Relaxed structures from a DFT study of an O vacancy near the interface of amorphous Al2O3 on amorphous In3GaZn2O8

They can include metastable forms and reference structures, such as a clean host or a free molecule. Learned potentials proposed many of the starting structures, and made any amorphous part.

A reaction's end (Al52Ga10H2In30O157Zn20, charge +2), relaxed in r2SCAN:
271
Lattice="11 0 0 0 11 0 0 0 26.1985" pbc="T T T"
O 0.446 10.162 0.014
H 10.505 9.951 0.139
In 8.373 3.476 0.271
O 7.4 9.375 0.354
In 2.566 3.712 0.587
Zn 3.538 0.351 0.749
O 5.66 7.144 0.69
Zn 6.871 0.229 0.828
O 9.367 5.139 0.972
O 1.232 7.768 1.024
Ga 5.779 5.198 1.073
In 3.517 7.423 1.063
O 5.941 3.147 1.155
O 3.883 5.212 1.398
In 0.209 5.964 1.489
Zn 0.024 2.437 1.572
O 9.15 2.221 1.721
O 3.209 9.659 1.678
O 3.247 2.018 1.911
Zn 1.275 9.597 1.996
In 7.785 8.606 2.212
O 1.053 3.961 2.265
O 5.77 0.078 2.471
O 0.784 0.734 2.495
O 9.352 7.359 2.506
Zn 8.568 5.475 2.73
O 6.644 5.648 2.732
O 8.632 10.465 2.745
In 5.276 2.117 2.819
O 3.889 7.297 3.123
Ga 10.252 0.012 3.44
Ga 2.259 1.488 3.442
Zn 4.058 5.18 3.396
In 4.305 9.475 3.497
Zn 8.847 2.629 3.571
O 0.593 6.505 3.585
O 0.192 9.39 3.638
O 6.353 8.762 3.79
O 7.094 1.966 3.989
O 9.477 4.391 4.093
O 4.74 3.581 4.194
Ga 10.195 7.666 4.191
O 3.487 0.338 4.256
In 0.675 4.398 4.327
Zn 2.329 7.141 4.345
In 7.226 10.797 4.338
O 9.979 1.367 4.603
In 6.488 6.752 4.636
O 2.662 5.298 4.826
O 1.752 2.551 4.86
O 8.549 7.137 5.093
O 2.994 8.749 5.219
Zn 1.189 9.482 5.386
In 6.271 2.892 5.677
O 8.739 10.114 5.744
O 6.905 4.96 5.759
O 10.885 8.066 5.917
O 6.159 0.369 6.004
Zn 4.168 0.483 6.083
In 9.026 4.839 6.177
In 3.116 3.94 6.258
O 0.187 4.858 6.304
O 5.199 6.968 6.258
Zn 1.198 1.608 6.537
In 9.28 0.957 6.575
O 4.464 2.371 6.586
O 8.105 2.848 6.753
O 1.036 10.676 6.859
In 8.886 8.346 6.957
Zn 0.412 6.56 7.12
In 3.9 8.248 7.173
O 10.615 2.196 7.42
Zn 5.883 5.516 7.368
O 9.396 6.342 7.695
O 4.228 10.296 7.652
O 2.134 2.827 7.757
O 1.82 7.762 7.869
In 6.428 10.721 8.027
O 4.179 4.739 8.062
O 7.14 8.694 8.065
Ga 0.926 9.456 8.224
O 8.374 0.521 8.438
In 4.004 2.531 8.709
O 10.183 9.063 8.765
O 5.947 1.692 8.876
In 7.779 2.743 8.874
O 6.831 4.801 8.933
In 0.377 3.016 9.137
Zn 8.628 5.575 9.318
O 4.38 8.026 9.278
O 9.43 3.821 9.737
Zn 2.294 7.498 9.842
O 1.8 9.637 9.843
In 3.935 10.105 9.891
O 3.253 1.079 10.02
In 6.569 8.191 10.031
In 4.828 5.191 10.076
O 6.062 10.252 10.207
In 9.219 0.071 10.273
O 10.854 1.288 10.297
O 1.845 3.723 10.399
O 8.514 7.187 10.439
Ga 10.174 8.021 10.351
O 0.548 6.876 10.617
Zn 1.484 0.414 10.675
O 4.641 3.23 10.7
Zn 5.937 1.583 10.906
O 7.929 1.67 10.908
O 3.214 6.291 11.071
O 6.022 6.466 11.191
O 9.863 9.494 11.519
Ga 3.014 2.714 11.565
In 9.201 2.964 11.895
In 1.444 5.286 11.86
O 3.727 9.524 12.006
Zn 7.885 6.372 12.169
O 2.082 1.273 12.318
In 4.491 7.467 12.312
O 10.833 4.014 12.437
O 7.939 4.527 12.617
O 6.265 8.597 12.612
O 5.265 1.244 12.68
O 2.908 4.045 12.845
Zn 5.495 10.359 12.789
O 9.999 1.382 13.266
Ga 9.926 8.958 13.306
O 8.7 7.562 13.505
Ga 0.817 1.439 13.596
In 2.445 9.477 13.633
O 0.626 8.364 13.711
O 3.395 7.543 14.004
O 0.946 5.643 14.052
Ga 5.879 2.065 14.179
Al 10.952 4.228 14.167
O 5.675 3.907 14.259
Al 7.519 4.216 14.302
O 7.697 2.41 14.446
Zn 3.838 4.489 14.361
In 7.127 8.517 14.553
O 6.338 10.454 14.646
O 1.281 10.942 14.563
O 0.897 2.866 14.746
O 9.403 9.93 14.811
Al 0.759 7.093 14.946
O 9.437 4.497 15.047
In 9.147 1.087 15.205
O 7.274 5.711 15.356
O 3.067 9.412 15.709
O 10.214 7.262 15.85
Al 3.64 7.658 15.841
O 5.24 1.585 15.907
O 4.04 5.782 15.887
O 5.618 7.698 15.92
Al 8.963 5.992 15.951
O 1.921 6.92 16.233
Al 1.806 10.537 16.244
Al 6.14 0.08 16.258
O 2.99 3.539 16.272
Al 9.762 8.965 16.295
Al 5.758 5.867 16.38
Al 1.212 2.654 16.505
O 8.08 8.464 16.607
O 10.374 2.073 16.72
Al 2.369 5.213 16.666
O 7.819 0.411 16.776
O 2.044 1.15 16.864
Al 4.533 2.889 16.926
O 0.279 9.732 16.928
O 0.626 4.339 17.044
O 5.723 4.201 17.228
Al 9.768 3.617 17.392
O 5.504 9.876 17.38
O 8.883 5.2 17.539
Al 6.533 8.3 17.465
O 8.032 2.915 17.822
O 3.865 7.785 17.84
O 6.609 6.434 17.962
Al 7.261 4.488 18.108
O 2.584 10.279 18.221
Al 7.912 1.255 18.321
Al 4.087 9.441 18.312
O 4.189 2.041 18.42
O 2.54 5.33 18.422
Al 2.528 1.155 18.679
Al 0.828 9.643 18.655
O 1.416 2.602 18.782
Al 2.699 6.995 18.895
Al 1.102 4.407 19.055
O 6.47 0.644 19.177
O 10.176 3.538 19.215
O 1.321 8.028 19.163
O 6.83 8.594 19.227
O 10.149 9.126 19.277
O 9.312 0.924 19.365
O 0.776 0.244 19.538
Al 10.871 1.893 19.51
O 0.041 5.779 19.504
Al 7.22 6.867 19.663
Al 5.048 1.582 19.919
O 7.502 4.77 19.877
Al 10.66 7.477 19.912
Al 9.428 5.084 20.002
O 8.918 6.856 20.053
O 4.539 9.421 20.117
Al 6.391 10.048 20.264
Al 9.479 10.396 20.252
O 3.337 0.922 20.394
O 3.445 6.829 20.486
O 5.938 6.447 20.844
O 5.868 2.899 20.912
O 1.873 4.337 20.856
O 7.976 10.245 21.079
Al 4.829 7.824 21.211
O 0.434 1.955 21.262
Al 6.121 4.704 21.267
Al 0.966 0.243 21.401
O 5.56 0.412 21.401
O 2.078 9.866 21.541
Al 3.792 10.522 21.463
Al 2.968 5.533 21.57
O 0.148 7.476 21.632
O 10.428 10.455 21.722
O 9.761 4.759 21.753
O 6.169 8.802 21.944
Al 1.397 3.143 22.056
Al 6.417 1.775 22.214
O 4.384 4.649 22.204
Al 1.728 8.181 22.319
Al 0.178 5.821 22.549
O 3.651 8.292 22.534
Al 7.581 9.512 22.623
O 8.121 2.152 22.692
O 1.959 6.365 22.748
O 7.159 4.783 22.794
O 2.797 2.447 22.95
Al 8.717 3.876 22.872
O 0.712 4.125 23.294
O 3.959 10.912 23.301
O 1.02 0.474 23.42
Al 10.504 10.035 23.402
Al 4.15 3.449 23.491
O 9.031 8.911 23.466
O 5.578 2.383 23.668
O 7.047 10.939 23.658
O 0.779 8.818 23.839
Al 2.67 0.924 23.851
O 10.322 6.097 24.098
Al 4.159 7.861 24.134
Al 8.311 1.165 24.203
Al 6.63 5.689 24.235
O 5.11 6.448 24.185
Al 5.376 10.756 24.349
O 9.822 0.334 24.538
O 9.295 3.665 24.529
Al 9.353 7.467 24.483
O 7.655 7.061 24.812
O 5.36 9.054 24.767
Al 10.99 4.253 24.887
Al 0.5 0.869 25.209
O 4.028 3.418 25.271
O 2.878 8.02 25.32
O 2.307 0.852 25.54
Al 1.144 8.418 25.529
O 7.447 1.741 25.636
Al 5.671 2.579 25.596
O 6.631 4.558 25.599
Al 6.507 8.114 25.708
O 5.156 0.738 25.822
O 0.325 2.546 25.793
H 10.204 8.056 25.774
O 1.146 5.076 25.983

A reaction's end (Al52Ga10H2In30O157Zn20, charge +2), relaxed in r2SCAN:
271
Lattice="11 0 0 0 11 0 0 0 26.1985" pbc="T T T"
In 8.393 3.503 0.281
O 7.409 9.38 0.374
In 2.654 3.609 0.59
Zn 3.53 0.327 0.746
O 5.653 7.145 0.654
Zn 6.932 0.257 0.873
O 1.222 7.688 0.863
O 9.424 5.16 0.965
Ga 5.782 5.198 1.082
In 3.517 7.42 1.052
O 5.937 3.152 1.158
O 3.884 5.201 1.393
In 0.319 5.871 1.431
Zn 10.996 2.434 1.612
O 3.173 9.649 1.682
O 9.11 2.261 1.759
O 3.271 1.99 1.945
Zn 1.167 9.664 1.858
O 1.086 3.928 2.28
In 7.743 8.634 2.256
O 5.771 0.082 2.484
O 0.763 0.771 2.517
O 9.326 7.406 2.476
Zn 8.607 5.519 2.707
O 6.671 5.674 2.712
In 5.285 2.125 2.83
O 8.59 10.504 2.752
O 3.876 7.284 3.11
Ga 10.229 0.019 3.438
Zn 4.031 5.181 3.395
Ga 2.248 1.489 3.464
O 0.591 6.502 3.528
In 4.264 9.476 3.496
Zn 8.828 2.652 3.609
O 0.184 9.399 3.585
O 6.311 8.771 3.818
O 7.08 1.978 4.015
O 9.475 4.415 4.09
Ga 10.197 7.675 4.141
O 4.739 3.599 4.195
O 3.468 0.333 4.278
In 0.666 4.403 4.326
Zn 2.306 7.145 4.325
In 7.196 10.811 4.355
O 9.97 1.374 4.61
In 6.478 6.745 4.63
O 2.642 5.308 4.832
O 1.748 2.561 4.877
O 8.542 7.144 5.068
O 2.978 8.743 5.207
Zn 1.176 9.494 5.343
In 6.256 2.905 5.696
O 8.729 10.12 5.734
O 6.899 4.968 5.764
O 10.887 8.062 5.871
O 6.15 0.391 6.027
Zn 4.155 0.492 6.095
In 9.019 4.856 6.17
In 3.093 3.952 6.267
O 0.181 4.857 6.306
O 5.184 6.965 6.251
Zn 1.19 1.606 6.542
In 9.266 0.963 6.574
O 4.446 2.383 6.591
O 8.103 2.86 6.755
O 1.037 10.67 6.833
In 8.881 8.349 6.93
Zn 0.408 6.57 7.098
In 3.887 8.251 7.161
O 10.61 2.174 7.439
Zn 5.871 5.527 7.37
O 9.391 6.357 7.683
O 4.218 10.295 7.654
O 2.122 2.83 7.766
O 1.811 7.764 7.858
O 7.134 8.695 8.046
In 6.419 10.722 8.036
O 4.168 4.745 8.068
Ga 0.923 9.461 8.206
O 8.364 0.525 8.438
In 3.994 2.538 8.714
O 10.18 9.066 8.746
O 5.938 1.698 8.883
In 7.771 2.748 8.874
O 6.823 4.81 8.931
In 0.371 3.021 9.142
Zn 8.625 5.582 9.305
O 4.368 8.023 9.267
O 9.423 3.828 9.731
Zn 2.289 7.5 9.831
O 1.791 9.646 9.829
In 3.928 10.105 9.89
O 3.249 1.083 10.025
In 6.562 8.182 10.006
In 4.821 5.197 10.078
O 6.056 10.239 10.205
In 9.214 0.076 10.27
O 10.844 1.302 10.318
Ga 10.17 8.026 10.334
O 1.847 3.726 10.397
O 8.51 7.191 10.43
O 0.544 6.881 10.607
Zn 1.476 0.418 10.67
O 4.636 3.237 10.707
Zn 5.931 1.604 10.914
O 7.922 1.673 10.907
O 3.21 6.299 11.071
O 6.017 6.476 11.188
O 9.862 9.495 11.509
Ga 3.008 2.714 11.568
In 9.199 2.965 11.886
In 1.443 5.292 11.851
O 3.718 9.529 12.006
Zn 7.881 6.374 12.161
O 2.077 1.271 12.319
In 4.485 7.475 12.312
O 10.834 4.013 12.419
O 7.928 4.525 12.602
O 6.254 8.6 12.625
O 5.261 1.246 12.686
O 2.902 4.047 12.846
Zn 5.494 10.363 12.787
O 9.993 1.387 13.27
Ga 9.922 8.957 13.297
O 8.696 7.565 13.497
Ga 0.811 1.44 13.594
In 2.443 9.485 13.64
O 0.624 8.372 13.713
O 0.938 5.65 14.037
O 3.389 7.547 14.007
Al 10.948 4.231 14.147
Ga 5.875 2.064 14.189
O 5.672 3.907 14.259
Al 7.519 4.217 14.291
Zn 3.837 4.487 14.358
O 7.691 2.411 14.451
In 7.125 8.52 14.553
O 6.341 10.462 14.649
O 1.283 10.952 14.574
O 0.896 2.875 14.736
O 9.402 9.931 14.804
Al 0.757 7.093 14.941
O 9.431 4.507 15.011
In 9.139 1.087 15.205
O 7.27 5.708 15.352
O 3.059 9.41 15.719
O 10.21 7.259 15.843
Al 3.636 7.654 15.842
O 5.236 1.584 15.92
O 4.038 5.777 15.889
Al 8.965 5.982 15.938
O 5.615 7.692 15.921
O 1.916 6.91 16.231
Al 6.142 0.079 16.264
O 2.987 3.532 16.279
Al 9.76 8.963 16.286
Al 1.8 10.54 16.256
Al 5.758 5.859 16.378
Al 1.204 2.654 16.49
O 8.077 8.469 16.602
O 10.37 2.078 16.714
Al 2.372 5.207 16.67
O 7.82 0.41 16.785
O 2.028 1.155 16.883
Al 4.527 2.883 16.943
O 0.27 9.731 16.935
O 0.626 4.326 17.061
O 5.721 4.196 17.235
Al 9.768 3.605 17.419
O 5.501 9.871 17.378
O 8.885 5.187 17.523
Al 6.532 8.294 17.459
O 8.033 2.909 17.837
O 3.859 7.78 17.837
O 6.617 6.426 17.96
Al 7.265 4.485 18.107
O 2.574 10.279 18.223
Al 7.911 1.25 18.331
Al 4.077 9.439 18.302
O 4.18 2.037 18.442
O 2.541 5.325 18.427
Al 2.519 1.154 18.698
Al 0.821 9.639 18.661
O 1.415 2.601 18.827
Al 2.695 6.992 18.894
Al 1.1 4.406 19.059
O 6.461 0.639 19.175
O 10.172 3.535 19.242
O 1.32 8.025 19.166
O 6.834 8.587 19.218
O 10.151 9.123 19.299
O 9.318 0.927 19.372
Al 10.873 1.893 19.54
O 0.032 5.779 19.49
O 0.772 0.238 19.552
Al 7.225 6.863 19.66
Al 5.04 1.568 19.941
O 7.514 4.764 19.879
Al 10.665 7.472 19.921
Al 9.434 5.088 20.026
O 8.919 6.857 20.074
O 4.534 9.415 20.102
Al 6.386 10.043 20.24
Al 9.491 10.403 20.266
O 3.324 0.903 20.419
O 3.444 6.825 20.484
O 5.939 6.433 20.831
O 5.897 2.869 20.925
O 1.858 4.357 20.872
O 7.97 10.279 21.061
Al 4.838 7.821 21.175
O 0.44 1.941 21.296
Al 6.13 4.686 21.256
Al 0.981 0.231 21.408
O 5.548 0.387 21.407
Al 3.788 10.492 21.491
Al 2.983 5.532 21.574
O 0.162 7.452 21.64
O 2.068 9.845 21.556
O 10.436 10.459 21.742
O 9.769 4.789 21.782
O 6.185 8.794 21.906
Al 1.402 3.148 22.057
Al 6.454 1.73 22.226
O 4.4 4.627 22.173
Al 1.726 8.167 22.333
O 3.675 8.323 22.504
Al 0.21 5.817 22.604
Al 7.546 9.573 22.601
O 8.156 2.163 22.697
O 7.159 4.781 22.795
O 1.991 6.361 22.77
O 2.804 2.469 22.947
Al 8.723 3.883 22.877
O 0.696 4.104 23.311
O 3.94 10.926 23.339
O 9 8.96 23.433
Al 10.538 10.066 23.431
O 1.047 0.419 23.489
Al 4.184 3.442 23.476
O 7.041 0.01 23.616
O 5.597 2.356 23.664
Al 2.666 0.976 23.884
O 0.74 8.765 23.863
O 10.354 6.21 24.123
O 5.074 6.42 24.135
Al 4.24 7.899 24.085
Al 8.35 1.181 24.215
Al 6.587 5.665 24.23
Al 9.217 7.43 24.217
Al 5.387 10.798 24.354
O 9.299 3.708 24.532
O 9.816 0.298 24.554
O 5.475 9.072 24.677
O 7.611 7.06 24.759
Al 0.04 4.018 24.928
Al 0.518 0.743 25.329
O 4.101 3.454 25.251
O 3.033 8.158 25.31
Al 1.357 8.635 25.518
O 2.363 1.102 25.582
O 7.471 1.757 25.642
Al 5.699 2.571 25.6
O 6.659 4.576 25.616
Al 6.524 8.137 25.717
O 5.18 0.733 25.848
O 0.165 2.415 25.831
H 9.533 8.576 25.917
O 1.201 4.885 25.954
H 9.806 7.892 26.111
O 0.673 10.142 26.175

A reaction's end (Al52Ga10H2In30O157Zn20, charge +2), relaxed in r2SCAN:
271
Lattice="11 0 0 0 11 0 0 0 26.1985" pbc="T T T"
H 10.691 7.383 0.183
O 7.478 9.497 0.25
O 0.362 10.024 0.199
In 8.357 3.533 0.253
O 0.602 7.448 0.547
In 2.672 3.612 0.672
O 5.705 7.079 0.655
Zn 6.865 0.243 0.835
Zn 3.617 0.265 0.786
O 9.273 5.254 0.956
O 5.901 3.128 1.131
Ga 5.787 5.144 1.083
In 3.708 7.399 1.137
In 9.279 9.176 1.216
O 3.883 5.192 1.419
Zn 0.024 2.257 1.629
In 0.215 5.578 1.563
O 9.15 2.334 1.688
O 3.15 9.553 1.73
O 3.277 1.937 1.925
Zn 1.28 9.989 2.019
O 5.748 0.076 2.42
O 1.095 3.775 2.369
O 9.291 7.555 2.469
O 8.806 10.637 2.603
O 0.815 0.776 2.696
Zn 8.451 5.739 2.664
In 5.314 2.1 2.815
O 6.53 5.553 2.787
O 3.906 7.226 3.172
Ga 2.322 1.548 3.532
Zn 8.833 2.757 3.518
Zn 4.135 5.164 3.457
O 0.594 6.466 3.496
O 0.214 9.394 3.595
In 4.238 9.443 3.598
Ga 10.184 10.989 3.804
O 7.138 1.953 3.932
O 9.46 4.539 3.991
Ga 10.19 7.671 4.095
O 4.693 3.5 4.208
O 6.136 8.899 4.163
In 7.206 10.701 4.159
O 3.535 0.348 4.293
Zn 2.293 7.074 4.348
In 0.639 4.327 4.406
O 10.042 1.613 4.619
In 6.455 6.877 4.599
O 2.628 5.249 4.831
O 1.805 2.553 4.968
O 8.549 7.135 5.062
O 2.937 8.685 5.208
Zn 1.179 9.452 5.37
O 9.008 10.24 5.419
In 6.319 2.885 5.637
O 6.859 4.993 5.681
O 10.887 8.026 5.842
O 6.372 0.463 5.987
Zn 4.318 0.505 6.067
In 8.96 5.006 6.079
O 5.113 6.888 6.227
In 3.159 3.912 6.263
O 0.104 4.843 6.332
In 9.186 1.112 6.497
Zn 1.229 1.561 6.611
O 4.535 2.372 6.622
O 8.126 2.975 6.761
O 1.155 10.632 6.841
In 8.952 8.415 6.858
Zn 0.403 6.551 7.128
In 3.904 8.241 7.132
Zn 5.874 5.49 7.329
O 10.645 2.033 7.534
O 4.307 10.284 7.593
O 9.398 6.425 7.674
O 2.15 2.837 7.78
O 1.808 7.755 7.86
O 7.19 8.728 7.908
In 6.448 10.752 8.014
O 4.187 4.721 8.079
Ga 0.963 9.468 8.228
O 8.39 0.528 8.361
In 4.021 2.535 8.73
O 10.199 9.123 8.743
O 5.972 1.707 8.919
In 7.783 2.792 8.872
O 6.843 4.843 8.914
In 0.393 3.03 9.152
O 4.406 8.011 9.218
Zn 8.666 5.595 9.276
O 9.449 3.849 9.725
Zn 2.289 7.504 9.824
O 1.838 9.636 9.843
In 6.591 8.14 9.865
In 3.984 10.087 9.876
O 3.293 1.046 9.995
In 4.824 5.216 10.066
O 6.115 10.177 10.148
In 9.277 0.091 10.185
Ga 10.169 8.053 10.327
O 10.891 1.32 10.371
O 1.864 3.764 10.403
O 8.513 7.21 10.397
O 0.533 6.894 10.59
Zn 1.537 0.435 10.675
O 4.643 3.255 10.726
Zn 5.966 1.637 10.932
O 7.964 1.676 10.866
O 3.216 6.329 11.063
O 6.028 6.51 11.148
O 9.871 9.519 11.494
Ga 3.014 2.786 11.595
In 9.212 2.966 11.887
In 1.433 5.333 11.856
O 3.744 9.542 12.001
Zn 7.873 6.409 12.146
O 2.117 1.324 12.322
In 4.508 7.489 12.307
O 10.85 4.01 12.414
O 7.936 4.547 12.587
O 5.31 1.242 12.685
O 6.254 8.587 12.685
Zn 5.514 10.357 12.816
O 2.907 4.118 12.86
O 10.009 1.404 13.285
Ga 9.922 8.983 13.285
O 8.709 7.581 13.487
Ga 0.83 1.464 13.588
In 2.458 9.48 13.634
O 0.624 8.396 13.717
O 0.906 5.68 14.019
O 3.4 7.546 14.004
Al 10.945 4.244 14.141
Ga 5.887 2.075 14.195
O 5.676 3.919 14.252
Al 7.524 4.239 14.28
O 7.701 2.432 14.446
Zn 3.851 4.532 14.371
In 7.138 8.524 14.58
O 1.31 10.969 14.554
O 0.898 2.896 14.742
O 6.341 10.469 14.672
O 9.396 9.941 14.806
Al 0.744 7.112 14.941
O 9.425 4.522 15.001
In 9.139 1.099 15.207
O 7.268 5.731 15.351
O 3.058 9.412 15.721
O 10.2 7.274 15.85
Al 3.632 7.66 15.846
O 5.234 1.598 15.919
O 4.038 5.791 15.91
Al 8.966 5.987 15.939
O 5.61 7.706 15.947
O 1.909 6.914 16.224
Al 1.802 10.552 16.243
Al 6.131 0.089 16.28
O 2.979 3.552 16.288
Al 9.754 8.977 16.293
Al 5.76 5.877 16.389
Al 1.197 2.67 16.497
O 8.07 8.492 16.625
O 10.363 2.092 16.72
Al 2.362 5.221 16.691
O 7.813 0.428 16.787
O 2.024 1.166 16.873
Al 4.525 2.904 16.933
O 0.271 9.746 16.922
O 0.616 4.341 17.073
O 5.723 4.21 17.232
Al 9.762 3.616 17.433
O 5.489 9.882 17.403
O 8.878 5.197 17.525
Al 6.525 8.303 17.481
O 8.024 2.925 17.854
O 3.843 7.781 17.864
O 6.612 6.435 17.978
Al 7.258 4.503 18.117
O 2.569 10.291 18.222
Al 7.9 1.264 18.331
Al 4.063 9.439 18.32
O 4.175 2.059 18.428
O 2.526 5.337 18.45
Al 0.809 9.645 18.649
Al 2.515 1.167 18.683
O 1.399 2.602 18.819
Al 2.681 7 18.929
Al 1.085 4.407 19.079
O 6.447 0.651 19.168
O 1.302 8.036 19.169
O 6.805 8.587 19.245
O 10.163 3.538 19.252
O 10.125 9.118 19.265
O 9.299 0.923 19.371
Al 10.859 1.888 19.537
O 0.019 5.781 19.523
O 0.759 0.234 19.55
Al 7.199 6.861 19.692
Al 5.037 1.595 19.921
O 7.49 4.787 19.893
Al 10.648 7.48 19.933
Al 9.418 5.088 20.052
O 8.9 6.861 20.1
O 4.506 9.418 20.134
Al 6.352 10.056 20.239
Al 9.449 10.385 20.239
O 3.322 0.938 20.396
O 3.39 6.842 20.543
O 5.886 2.887 20.916
O 1.844 4.328 20.884
O 5.899 6.441 20.871
O 7.935 10.253 21.055
O 0.414 1.927 21.291
Al 6.102 4.689 21.279
Al 4.785 7.821 21.259
Al 0.943 0.214 21.409
O 5.539 0.413 21.394
Al 3.78 10.55 21.464
Al 2.935 5.519 21.612
O 0.158 7.481 21.649
O 2.077 9.857 21.567
O 10.402 10.431 21.707
O 9.751 4.749 21.795
O 6.112 8.805 21.973
Al 1.382 3.117 22.068
Al 6.42 1.756 22.226
O 4.346 4.588 22.186
Al 1.723 8.159 22.343
Al 0.148 5.821 22.632
O 3.614 8.257 22.623
Al 7.527 9.534 22.593
O 8.12 2.141 22.725
O 7.133 4.774 22.82
O 1.929 6.337 22.806
Al 8.705 3.874 22.918
O 2.751 2.392 22.998
O 0.698 4.084 23.327
O 3.943 10.895 23.304
O 8.977 8.901 23.37
Al 10.458 9.998 23.379
O 0.965 0.411 23.463
Al 4.119 3.405 23.496
O 7.005 10.94 23.643
O 5.571 2.379 23.661
Al 2.617 0.854 23.89
O 0.754 8.82 23.892
O 10.234 6.195 24.084
Al 8.301 1.128 24.227
Al 6.501 5.676 24.232
O 4.92 6.297 24.193
Al 4.125 7.799 24.217
Al 9.152 7.449 24.344
Al 5.351 10.698 24.352
O 9.765 0.213 24.57
O 9.346 3.599 24.553
O 7.484 7.091 24.718
O 5.327 9.004 24.838
Al 0.089 3.858 24.935
Al 0.459 0.6 25.316
O 4.013 3.336 25.277
O 2.897 8.019 25.502
O 2.303 0.581 25.577
O 7.44 1.749 25.638
Al 5.673 2.535 25.575
O 6.619 4.548 25.59
Al 1.247 8.621 25.555
O 5.152 0.704 25.807
O 0.305 2.276 25.837
H 9.581 8.142 25.807
Al 6.553 8.172 25.809
O 1.138 4.765 26.035
